Relaxed structures: amorphous SiO2/HfO2 with an oxide layer of 75% Ga and 25% Zr

Each slab has the added oxide between SiO2 below and HfO2 above. Learned potentials melted, quenched and relaxed it. DFT then relaxed only its middle, for up to 12 steps.

A slab (Ga6Hf24O109Si24Zr2), relaxed in r2SCAN:
165
Lattice="10.5 0 0 0 10.5 0 0 0 29" pbc="T T F"
O 0.84 8.941 5.305
O 9.098 7.178 5.547
O 5.346 7.885 5.624
O 3.725 9.862 5.568
O 8.989 4.465 5.81
O 6.382 10.398 5.759
O 1.665 0.791 5.872
O 8.192 1.866 5.965
O 2.261 3.598 6.036
O 4.191 5.452 6
O 6.791 5.821 6.025
Si 2.143 9.735 6.009
Si 9.937 8.491 6.084
Si 5.168 9.394 6.192
O 8.937 9.77 6.174
Si 8.383 5.905 6.294
Si 5.375 6.476 6.423
Si 7.77 0.373 6.473
Si 1.586 2.216 6.634
Si 9.028 3.075 6.661
O 0.037 2.566 6.84
Si 2.922 4.879 6.828
O 1.899 6.135 7.067
O 2.336 8.826 7.37
O 10.449 7.977 7.539
Si 1.474 7.513 7.847
O 5.347 9.317 7.821
O 8.534 5.994 7.919
O 2.355 1.893 8.02
O 5.153 6.781 8.02
O 7.542 0.557 8.068
O 8.458 3.424 8.159
O 3.437 4.273 8.259
Si 5.214 8.133 8.935
Si 8.52 4.809 9.03
Si 2.932 2.97 9.074
Si 8.508 0.445 9.467
O 1.069 7.601 9.463
O 9.367 9.511 9.533
O 9.685 1.509 9.828
O 1.653 3.586 9.876
O 9.889 4.81 9.862
O 7.221 5.237 9.881
O 3.9 8.306 9.863
O 6.425 7.863 9.982
Si 10.094 8.185 10.111
O 3.805 2.256 10.215
O 8.879 7.158 10.407
O 7.388 0.604 10.645
Si 7.339 6.676 10.665
Si 0.654 4.448 10.757
O 1.406 5.774 11.327
Si 3.881 8.885 11.353
O 3.799 10.443 11.364
Si 3.235 1.46 11.549
Ga 10.42 1.695 11.517
O 1.662 1.251 11.634
O 7.637 3.141 11.641
O 0.2 8.279 11.658
Si 7.599 1.562 11.962
O 0.187 3.56 12.045
O 7.063 6.267 12.196
Si 1.219 7.13 12.182
O 2.705 7.932 12.235
O 4.992 8.402 12.433
O 9.04 1.166 12.651
O 3.933 2.163 12.845
Ga 7.314 4.51 12.825
O 6.417 1.173 13.025
Si 3.972 7.779 13.536
O 0.732 6.606 13.635
Si 5.351 2.19 13.736
O 8.89 5.125 13.732
O 5.983 3.676 13.807
O 4.16 6.261 13.862
O 8.025 8.647 13.934
Hf 0.335 4.184 14.151
Zr 9.191 7.14 14.174
O 1.046 2.227 14.374
O 10.322 10.106 14.421
O 3.443 8.803 14.596
Ga 8.462 10.235 14.675
O 2.193 4.429 14.907
Si 0.581 0.84 15.13
O 4.779 1.634 15.186
Ga 3.524 5.62 15.437
O 7.24 0.439 15.741
O 2.106 0.491 15.682
Zr 2.957 2.558 15.778
O 10.071 4.005 15.88
O 9.602 7.247 16.021
O 4.332 4.157 16.157
Ga 2.729 9.275 16.175
O 10.065 1.25 16.295
O 3.708 6.933 16.662
Hf 5.824 0.609 17.115
O 4.093 9.62 17.411
O 1.662 2.65 17.456
O 1.49 8.92 17.489
O 6.547 9.124 17.541
O 4.148 2.077 17.609
O 6.735 2.431 17.568
O 1.221 5.865 17.632
O 6.123 5.855 17.711
Hf 0.025 4.089 17.78
Hf 5.364 3.873 17.853
Hf 10.292 7.512 17.921
Hf 5.116 7.705 17.864
O 9.41 9.437 17.851
Hf 10.143 0.784 18.212
O 9.189 5.516 18.194
O 9.318 2.698 18.584
O 3.773 4.229 19.109
Hf 2.758 2.297 19.191
Hf 2.421 5.881 19.206
Hf 7.556 5.938 19.2
Hf 7.777 9.35 19.157
Hf 2.626 9.412 19.213
O 6.37 0.611 19.29
Ga 7.604 2.111 19.305
O 3.674 7.599 19.279
O 8.817 7.59 19.369
O 1.157 0.605 19.498
O 3.604 0.556 19.627
O 6.649 4.042 19.605
O 1.204 4.119 19.638
O 6.321 7.616 19.634
O 8.786 0.567 19.65
O 1.104 7.557 19.657
O 2.262 2.331 21.282
O 7.511 2.342 21.273
O 2.264 5.837 21.28
O 7.514 5.828 21.273
O 2.26 9.333 21.281
O 7.509 9.33 21.272
O 4.985 2.335 21.468
O 10.237 2.336 21.468
O 4.987 5.834 21.466
O 10.24 5.836 21.473
O 4.983 9.335 21.469
O 10.234 9.335 21.467
Hf 0.854 0.585 21.764
Hf 6.1 0.585 21.756
Hf 0.857 4.085 21.764
Hf 6.108 4.085 21.759
Hf 0.856 7.586 21.765
Hf 6.103 7.585 21.755
Hf 3.522 2.333 22.864
Hf 8.769 2.334 22.857
Hf 3.524 5.833 22.862
Hf 8.769 5.832 22.859
Hf 3.519 9.333 22.864
Hf 8.767 9.333 22.856
O 2.228 0.583 23.235
O 7.477 0.586 23.221
O 2.233 4.086 23.234
O 7.48 4.087 23.234
O 2.231 7.586 23.237
O 7.478 7.582 23.225
O 4.67 0.585 23.288
O 9.917 0.584 23.285
O 4.675 4.084 23.286
O 9.922 4.083 23.287
O 4.673 7.583 23.285
O 9.919 7.586 23.289

A slab (Ga6Hf24O109Si24Zr2), relaxed in r2SCAN:
165
Lattice="10.5 0 0 0 10.5 0 0 0 29" pbc="T T F"
O 9.739 0.756 5.38
O 1.187 9.284 5.51
O 9.006 8.667 5.708
O 8.738 3.546 5.807
O 8.251 6.157 5.792
Si 10.173 9.781 5.966
O 3.973 8.956 6.109
O 6.047 0.08 6.225
O 2.245 6.961 6.167
Si 9.345 2.083 6.291
O 5.645 2.652 6.317
O 3.972 4.904 6.316
O 6.487 8.022 6.378
Si 2.411 8.58 6.382
Si 8.047 7.609 6.505
Si 8.325 4.835 6.729
O 3.032 2.526 6.835
Si 5.438 9.182 6.785
Si 4.377 3.445 6.948
Si 6.451 1.424 7.029
O 0.265 2.458 6.957
Si 2.793 5.747 7.095
O 8.058 1.578 7.151
Si 1.647 2.975 7.589
O 1.712 4.614 7.567
O 6.914 4.845 7.576
O 10.213 9.863 7.587
O 9.506 5.06 7.841
O 2.159 9.079 7.918
O 8.411 7.379 8.114
O 3.34 6.514 8.408
O 5.422 9.258 8.428
O 4.755 3.789 8.509
O 0.404 7.352 8.511
Si 0.667 8.96 8.531
O 5.941 1.275 8.562
Si 9.608 6.411 8.74
O 1.731 2.239 9.019
Si 6.05 4.673 8.957
O 5.624 6.149 9.463
Si 5.803 10.474 9.468
Si 4.119 6.593 9.809
O 6.819 3.789 10.046
O 0.719 9.384 10.085
O 9.344 5.975 10.253
O 7.177 10.389 10.333
Si 1.157 2.449 10.512
O 0.4 3.873 10.556
O 4.679 10.479 10.646
O 4.071 7.972 10.673
O 3.506 5.578 10.948
O 0.146 1.238 10.959
Si 9.832 4.829 11.313
O 2.484 2.556 11.448
Si 0.09 10.153 11.354
Si 7.069 4.008 11.646
Si 4.616 9.185 11.605
O 9.119 9.493 11.617
O 6.734 5.563 11.82
Si 7.562 9.897 11.837
O 8.671 3.848 11.857
O 6.245 8.68 11.951
O 6.224 2.988 12.532
O 10.472 5.67 12.507
Si 3.28 5.95 12.49
Ga 6.384 6.927 12.807
O 0.907 10.008 12.769
O 2.264 7.143 12.886
Si 2.429 2.957 13.011
O 3.872 9.452 12.989
O 7.435 0.2 13.194
O 2.532 4.647 13.185
O 4.626 6.332 13.388
O 0.953 2.52 13.49
Ga 2.174 8.835 13.787
O 3.602 2.322 13.872
O 7.585 7.334 14.037
Ga 5.372 2.711 14.09
Zr 0.869 5.954 14.21
Hf 0.47 0.886 14.504
O 0.759 7.888 14.888
O 2.23 10.417 14.912
O 5.678 1.155 15.117
O 9.533 9.976 15.07
O 9.071 1.963 15.207
O 5.679 4.056 15.248
O 10.253 4.749 15.161
Zr 7.654 0.417 15.311
Ga 4.209 6.58 15.271
O 3.653 8.322 15.341
Si 7.089 7.719 15.518
O 6.325 9.161 15.491
Hf 4.212 10.22 15.453
O 2.536 5.901 15.74
O 5.931 6.614 15.975
O 1.122 1.965 16.125
Ga 10.201 8.668 16.206
Hf 9.914 3.306 16.415
O 8.509 7.642 16.394
Hf 6.266 4.511 17.021
O 8.3 4.313 17.091
O 7.631 0.102 17.328
O 3.564 0.154 17.375
O 0.377 10.021 17.514
O 0.496 4.919 17.615
O 4.197 5.434 17.67
Hf 2.127 6.31 17.724
O 0.397 7.499 17.821
Hf 1.611 1.173 17.891
Hf 8.931 6.25 18.083
O 5.479 3.184 18.246
O 6.978 6.139 18.172
O 10.396 2.369 18.337
Ga 5.254 6.802 18.617
O 3.247 7.789 18.59
O 5.712 8.542 18.627
O 2.393 2.764 18.953
O 8.756 8.127 19.08
Hf 7.359 9.785 19.076
Hf 3.978 9.625 19.16
Hf 4.055 4.004 19.282
Hf 0.023 9.136 19.308
Hf 0.553 3.937 19.368
O 2.186 5.301 19.602
O 2.017 10.395 19.625
O 9.463 5.286 19.728
O 9.198 0.04 19.763
O 5.615 0.215 19.757
O 5.272 5.522 19.909
O 0.372 4.118 21.405
O 3.897 4.119 21.407
O 7.385 4.116 21.411
O 0.387 9.369 21.403
O 3.907 9.37 21.4
O 7.397 9.367 21.405
O 0.388 1.396 21.596
O 3.892 1.398 21.594
O 7.391 1.398 21.603
O 0.389 6.644 21.603
O 3.895 6.645 21.604
O 7.391 6.647 21.609
Hf 2.141 0.287 21.88
Hf 5.643 0.283 21.884
Hf 9.139 0.282 21.887
Hf 2.14 5.538 21.888
Hf 5.643 5.532 21.896
Hf 9.137 5.532 21.894
Hf 0.384 2.869 22.988
Hf 3.889 2.868 22.989
Hf 7.387 2.869 22.996
Hf 0.393 8.121 22.989
Hf 3.898 8.123 22.988
Hf 7.395 8.123 22.995
O 2.138 1.728 23.406
O 5.634 1.723 23.412
O 9.139 1.723 23.414
O 2.131 4.168 23.355
O 5.636 4.166 23.373
O 9.13 4.166 23.372
O 2.144 6.981 23.412
O 5.642 6.977 23.42
O 9.146 6.976 23.418
O 2.148 9.421 23.352
O 5.648 9.419 23.364
O 9.143 9.418 23.366

A slab (Ga6Hf24O109Si24Zr2), relaxed in r2SCAN:
165
Lattice="10.5 0 0 0 10.5 0 0 0 29" pbc="T T F"
O 8.508 2.124 5.515
O 8 7.351 5.526
O 0.157 7.94 5.482
O 2.84 7.321 5.565
O 0.565 1.267 5.669
O 5.411 6.386 5.73
O 2.162 9.77 5.679
O 5.884 2.443 5.754
O 3.276 1.653 5.886
O 7.429 4.682 5.883
O 9.048 9.944 5.88
Si 9.534 1 6.148
Si 1.643 8.293 6.062
Si 9.2 8.319 6.132
Si 7.337 3.072 6.188
Si 6.974 6.236 6.201
Si 1.981 0.748 6.295
Si 3.934 6.487 6.424
O 3.195 5.057 6.649
Si 4.66 1.943 6.704
O 4.979 0.571 7.52
O 9.196 7.953 7.734
O 1.437 8.235 7.659
O 9.583 1.3 7.751
O 7.467 2.858 7.796
O 4.41 3.12 7.793
O 7.012 6.582 7.803
O 1.915 0.639 7.94
Si 3.121 4.091 7.937
O 4.149 7.168 7.866
O 1.792 3.168 8.069
O 7.395 0.229 8.366
Si 8.22 1.629 8.554
Si 5.835 0.018 8.773
Si 8.152 7.243 8.763
O 5.686 8.945 8.87
Si 1.863 1.843 9.032
Si 4.41 8.049 9.154
Si 1.665 8.428 9.213
O 3.416 4.871 9.321
O 9.108 6.027 9.424
O 3.154 9.028 9.404
O 1.69 6.916 9.823
O 3.121 1.779 10.005
O 0.551 1.869 9.979
O 5.485 0.791 10.144
O 8.13 1.9 10.135
O 7.693 8.013 10.12
O 0.602 9.269 10.117
O 4.668 7.046 10.369
Si 4.15 5.53 10.594
O 9.633 3.854 10.887
Si 9.428 5.438 10.902
Si 4.157 1.098 11.054
O 5.47 4.764 11.062
Si 0.107 2.616 11.344
Si 1.694 6.538 11.399
Si 8.083 1.533 11.693
O 0.289 5.851 11.691
Si 8.054 7.704 11.686
Si 0.425 9.05 11.735
O 3.688 10.228 11.712
O 2.989 5.651 11.756
O 8.247 6.086 11.854
O 7.633 0.043 12.044
O 9.477 8.424 12.011
O 9.586 1.707 12.237
O 4.476 2.165 12.223
O 1.625 7.967 12.192
O 1.35 2.893 12.299
Ga 5.612 3.538 12.286
O 7.141 2.487 12.621
O 0.858 10.261 12.681
O 7.016 8.278 12.8
Ga 2.614 9.876 13.095
Si 7.267 9.763 13.42
Ga 1.529 2.193 13.945
O 6.003 0.091 14.099
O 5.805 3.911 14.121
O 2.846 0.954 14.257
Ga 6.327 2.033 14.426
O 3.448 8.902 14.419
O 8.443 9.835 14.552
O 1.378 3.796 14.901
O 7.065 6.956 15.216
O 0.323 1.372 15.252
Zr 4.236 10.351 15.387
Ga 9.137 0.726 15.453
O 7.865 2.123 15.508
Hf 6.292 5.177 15.561
O 10.379 6.912 15.705
O 5.055 1.788 15.779
Zr 0.247 4.886 15.937
O 4.617 6.004 16.116
O 8.501 4.992 16.261
Hf 8.406 7.039 16.611
O 3.058 0.652 17.033
O 5.44 9.314 16.979
Hf 1.108 1.62 17.144
O 6.14 3.802 17.213
O 0.901 9.915 17.199
O 10.332 3.391 17.302
Hf 0.78 7.791 17.325
O 9.335 8.679 17.346
O 9.212 1.05 17.447
Ga 7.752 2.443 17.369
O 1.608 5.719 17.415
Hf 4.623 7.453 17.438
O 2.793 8.257 17.436
O 2.673 3.086 17.518
Hf 4.518 2.125 17.691
O 6.717 6.562 17.923
O 6.506 1.358 18.162
O 9.77 6.368 18.262
Hf 2.685 4.649 18.765
Hf 2.62 9.956 18.767
Hf 9.793 10.038 18.768
Hf 9.726 4.556 18.869
Hf 6.044 4.938 18.908
O 4.279 5.992 18.852
Hf 6.038 10.043 18.875
O 4.289 0.714 19.134
O 1.034 0.909 19.055
O 7.905 3.679 19.161
O 4.5 3.534 19.312
O 0.88 8.653 19.348
O 4.491 8.689 19.35
O 7.882 9.316 19.345
O 0.975 3.855 19.489
O 2.675 4.753 21
O 6.173 4.76 20.997
O 9.674 4.754 20.995
O 2.676 10.001 20.999
O 6.174 10.009 20.995
O 9.671 10.005 20.996
O 2.673 2.224 21.192
O 6.173 2.232 21.19
O 9.674 2.227 21.192
O 2.673 7.474 21.193
O 6.173 7.482 21.196
O 9.674 7.477 21.186
Hf 0.925 3.341 21.481
Hf 4.423 3.344 21.481
Hf 7.924 3.345 21.478
Hf 0.924 8.59 21.478
Hf 4.422 8.593 21.483
Hf 7.924 8.595 21.479
Hf 2.673 0.755 22.583
Hf 6.173 0.758 22.58
Hf 9.672 0.756 22.581
Hf 2.673 6.005 22.585
Hf 6.173 6.008 22.584
Hf 9.673 6.007 22.578
O 0.922 9.961 22.95
O 0.923 1.902 23.01
O 4.422 1.904 23.007
O 7.922 1.906 23.005
O 0.923 4.711 22.952
O 4.424 4.712 22.956
O 7.924 4.713 22.952
O 0.92 7.153 23.007
O 4.421 7.154 23.011
O 7.926 7.155 23.006
O 4.425 9.962 22.956
O 7.923 9.963 22.954

A slab (Ga6Hf24O109Si24Zr2), relaxed in r2SCAN:
165
Lattice="10.5 0 0 0 10.5 0 0 0 29" pbc="T T F"
O 2.934 7.616 5.175
O 2.021 5.082 5.328
O 2.283 10.496 5.543
O 10.009 3.853 5.694
O 4.697 5.555 5.733
O 1.854 2.555 5.948
O 7.084 4.106 5.949
Si 3.159 6.142 5.859
Si 1.091 3.98 6.127
Si 2.674 8.983 6.056
O 6.705 0.15 6.307
Si 2.622 1.268 6.527
O 4.266 1.364 6.514
Si 8.585 3.684 6.54
O 9.384 10.019 6.503
Si 6.032 5.204 6.623
O 4.204 9.258 6.634
Si 5.177 0.056 6.913
O 8.49 2.088 6.884
O 6.965 6.523 6.876
O 1.292 8.655 6.888
Si 8.154 0.487 7.034
O 9.471 7.399 7.106
Si 10.236 8.835 7.299
O 2.877 6.383 7.446
O 1.141 4.42 7.693
O 8.774 4.814 7.72
Si 8.352 6.4 7.739
O 2.164 1.002 8.086
O 5.543 4.683 8.096
Si 2.068 5.465 8.509
O 5.476 10.496 8.476
O 8.065 0.122 8.613
O 4.714 2.482 8.77
O 10.206 9.215 8.88
Si 4.69 4.013 9.233
O 8.022 7.006 9.169
O 3.231 4.649 9.282
Si 5.125 1.145 9.561
O 1.059 6.037 9.633
Si 2.27 0.801 9.75
Si 9.116 10.095 9.751
O 3.779 0.79 10.324
O 1.557 2.157 10.293
O 1.852 9.857 10.471
Si 7.695 7.468 10.643
O 9.568 0.788 10.693
O 6.251 1.535 10.659
O 5.434 4.117 10.66
O 6.123 7.805 10.821
O 8.454 8.993 10.902
Si 1.523 6.013 11.205
O 2.567 7.256 11.186
Si 6.307 2.992 11.433
O 7.875 3.373 11.451
Si 1.418 3.051 11.649
O 2.103 4.533 11.593
Si 2.519 8.844 11.604
O 8.33 6.453 11.66
O 10.343 3.362 11.937
O 4.087 9.165 11.923
Ga 9.056 1.981 12.025
Si 5.408 8.28 12.214
O 0.366 6.282 12.316
O 2.013 2.116 12.802
O 5.7 2.881 12.895
Zr 8.9 4.945 12.881
Ga 8.264 9.431 12.897
O 4.934 6.95 13.019
O 1.626 8.831 12.96
O 6.516 9.045 13.099
O 8.62 0.674 13.333
O 7.084 5.407 13.644
O 8.647 3.143 13.851
Si 5.626 5.91 14.018
Hf 0.83 7.381 14.04
O 9.248 8.303 14.059
O 4.564 4.649 14.274
Ga 2.277 2.145 14.538
Si 5.375 2.932 14.474
O 6.182 1.316 14.736
O 10.037 5.424 14.67
O 2.346 6.48 14.854
O 3.986 2.304 15.021
Hf 8.121 1.855 15.197
O 1.57 3.818 15.327
Ga 3.097 4.972 15.503
O 5.685 6.583 15.537
O 1.682 0.783 15.592
O 6.388 3.571 15.636
O 0.793 8.602 15.77
Si 0.068 4.421 15.861
Zr 9.251 8.841 16.036
O 9.342 0.365 16.109
O 9.81 2.977 16.191
Ga 5.402 0.777 16.329
O 4.514 9.524 16.261
Ga 5.796 8.181 16.505
O 7.268 9.242 16.46
Hf 2.465 9.359 16.7
O 7.098 1.407 17.127
Hf 0.57 1.514 17.078
O 3.949 4.499 17.053
Hf 6.025 5.037 17.104
O 0.16 5.267 17.238
O 7.944 5.132 17.307
O 4.359 1.503 17.591
O 2.552 7.779 17.79
O 9.172 7.851 17.813
O 5.844 7.068 18.009
O 1.933 0.14 18.08
O 1.562 2.982 18.055
Hf 8.011 0.182 18.301
O 10.019 0.508 18.497
Hf 9.205 5.98 18.485
Hf 3.978 3.002 18.642
O 5.707 4.177 18.908
O 6.522 9.705 19.336
Hf 1.975 7.248 19.614
Hf 1.169 3.852 19.874
O 2.875 5.315 19.921
O 0.262 5.752 19.902
Hf 5.824 7.808 19.905
O 0.905 8.88 19.897
Hf 1.012 0.341 19.961
O 8.025 1.196 19.955
O 2.65 2.213 20.076
O 8.182 5.068 20.192
O 3.839 8.275 20.165
O 5.181 2.139 20.285
O 0.054 2.271 20.446
Hf 6.346 4.125 20.932
Hf 6.377 0.636 21.028
O 5.447 6.132 21.056
O 7.804 7.514 21.268
O 2.295 0.164 21.642
O 5.822 8.856 21.643
O 10.306 0.139 21.765
O 1.93 4.02 21.767
O 2.149 7.28 21.782
Hf 3.506 2.028 21.904
O 7.218 2.623 21.877
Hf 9.145 5.708 22.022
O 10.191 7.498 22.02
Hf 9.112 1.885 22.056
O 4.554 3.846 22.057
Hf 3.449 5.641 22.081
Hf 3.737 9.064 22.09
O 4.733 0.488 22.328
O 9.801 3.804 22.261
O 7.805 0.301 22.425
Hf 8.808 9.007 22.427
O 7.236 5.22 22.801
Hf 6.363 7.084 22.88
O 4.367 7.231 23.142
Hf 1.113 0.237 23.355
Hf 0.937 3.852 23.461
Hf 1.052 7.39 23.48
O 2.325 2.069 23.567
O 10.321 1.887 23.749
O 2.406 9.116 23.721
O 2.318 5.495 23.79
O 10.342 5.678 23.802
O 7.638 8.211 23.832
O 10.379 9.148 23.905

A slab (Ga6Hf24O109Si24Zr2), relaxed in r2SCAN:
165
Lattice="10.5 0 0 0 10.5 0 0 0 29" pbc="T T F"
O 0.076 7.246 5.314
O 2.615 6.814 5.489
O 7.717 6.801 5.843
O 3.907 4.44 5.894
O 5.443 2.107 5.98
O 6.523 4.466 6.031
O 1.752 9.341 5.955
O 3.986 0.092 6.14
O 5.176 6.732 6.132
Si 1.427 7.761 6.065
Si 9.23 7.217 6.243
Si 3.738 6.014 6.322
O 6.92 10.473 6.326
O 9.103 8.836 6.428
Si 5.208 3.607 6.457
Si 6.545 5.991 6.599
Si 5.449 0.635 6.66
Si 2.524 10.424 6.887
O 1.488 1.186 7.113
Si 8.323 10.082 7.096
O 9.348 0.839 7.298
O 10.342 3.313 7.327
O 9.539 5.99 7.287
O 1.266 7.563 7.682
Si 0.108 1.765 7.808
O 3.376 6.123 7.907
O 5.057 3.62 8.073
Si 10.142 4.735 8.107
O 6.45 5.825 8.249
O 5.37 0.556 8.279
O 2.964 9.984 8.406
O 7.96 9.428 8.523
O 1.083 5.178 8.718
Si 2.001 6.512 8.678
Si 5.653 4.68 9.137
Si 4.172 0.146 9.285
O 0.296 1.644 9.406
O 9.214 4.463 9.398
Si 6.949 9.957 9.813
O 5.303 9.639 10.04
O 7.164 1.086 10.107
O 3.621 1.346 10.126
O 6.908 3.852 10.139
O 2.148 7.156 10.107
O 4.699 5.206 10.271
O 7.841 6.534 10.333
Si 8.237 4.985 10.538
Si 0.404 1.621 11.016
Si 6.703 2.313 11.049
O 7.638 9.12 11.018
O 5.201 2.45 11.534
Si 7.416 7.611 11.514
O 10.066 0.427 11.69
O 1.921 1.569 11.71
O 0.03 3.08 11.656
Si 2.087 7.401 11.702
Si 3.657 1.718 11.754
Ga 4.739 5.993 11.939
O 2.748 8.865 11.888
O 5.925 7.335 11.959
O 8.517 4.78 12.071
O 0.536 7.513 12.183
O 7.613 2.316 12.366
O 2.988 6.245 12.4
O 4.114 0.435 12.658
O 8.411 7.322 12.79
O 3.356 2.991 12.921
Zr 1.246 3.098 13.22
O 5.765 4.914 13.17
Si 3.356 9.603 13.185
Si 9.929 7.664 13.374
Ga 10.039 0.292 13.512
Ga 7.604 5.215 13.581
Ga 4.829 3.512 13.922
O 4.375 8.598 13.931
Si 7.656 2.3 13.999
O 9.799 9.103 14.1
O 0.508 1.658 14.216
O 2.175 9.979 14.218
O 8.336 0.882 14.42
O 10.266 6.502 14.409
O 8.506 3.614 14.467
O 6.123 2.352 14.6
O 1.172 4.353 14.814
O 7.87 5.885 15.287
O 6.557 8.958 15.29
Si 5.049 8.39 15.383
O 4.232 3.945 15.592
Hf 9.849 5.107 15.687
Ga 2.581 0.053 15.875
O 5.099 6.854 15.859
O 3.1 1.815 15.972
Hf 7.861 10.178 16.099
Hf 2.353 3.857 16.415
O 4.083 9.261 16.426
Ga 6.486 5.927 16.483
O 6.706 1.074 16.944
Zr 5.071 2.411 16.908
O 9.56 0.127 16.997
O 0.259 3.696 17.118
O 6.388 4.123 17.079
O 2.74 5.625 17.137
O 10.092 6.169 17.288
O 1.7 9.771 17.282
O 7.294 9.266 17.972
O 3.968 0.738 18.115
O 3.449 3.365 18.193
O 7.092 6.357 18.217
Hf 3.366 9.184 18.435
Hf 0.1 10.264 18.588
O 4.694 7.598 18.779
O 1.038 1.88 18.924
O 8.422 2.629 18.856
Hf 3.418 5.831 18.933
Hf 7.088 0.799 19.015
O 5.833 2.458 18.984
Hf 10.257 3.398 18.984
Hf 6.993 4.244 18.986
O 2.145 7.497 18.974
O 10.001 8.431 18.963
Hf 0.245 6.693 19.052
Hf 6.581 8.013 19.26
Hf 3 1.786 19.366
O 1.576 4.934 19.626
O 9.013 5.011 19.634
O 8.825 0.085 19.727
O 5.238 5.023 19.69
O 5.541 9.96 19.697
O 2.079 10.263 19.703
O 0.064 1.135 21.297
O 3.555 1.135 21.296
O 7.061 1.13 21.294
O 0.068 6.382 21.278
O 3.551 6.383 21.279
O 7.061 6.376 21.276
O 7.062 3.848 21.48
O 0.063 3.853 21.489
O 3.563 3.854 21.49
O 0.065 9.107 21.479
O 3.561 9.107 21.48
O 7.063 9.103 21.473
Hf 1.812 4.97 21.768
Hf 5.313 4.964 21.763
Hf 8.813 4.964 21.763
Hf 1.813 10.226 21.777
Hf 5.313 10.22 21.772
Hf 8.814 10.22 21.772
Hf 0.062 2.383 22.884
Hf 3.562 2.384 22.883
Hf 7.062 2.381 22.88
Hf 0.065 7.63 22.864
Hf 3.561 7.632 22.865
Hf 7.063 7.629 22.859
O 5.313 1.085 23.249
O 1.811 6.337 23.243
O 5.311 6.336 23.23
O 8.814 6.333 23.231
O 1.812 1.088 23.259
O 8.812 1.083 23.252
O 1.812 3.532 23.302
O 5.316 3.53 23.302
O 8.809 3.528 23.301
O 1.813 8.78 23.296
O 5.315 8.776 23.291
O 8.811 8.773 23.289
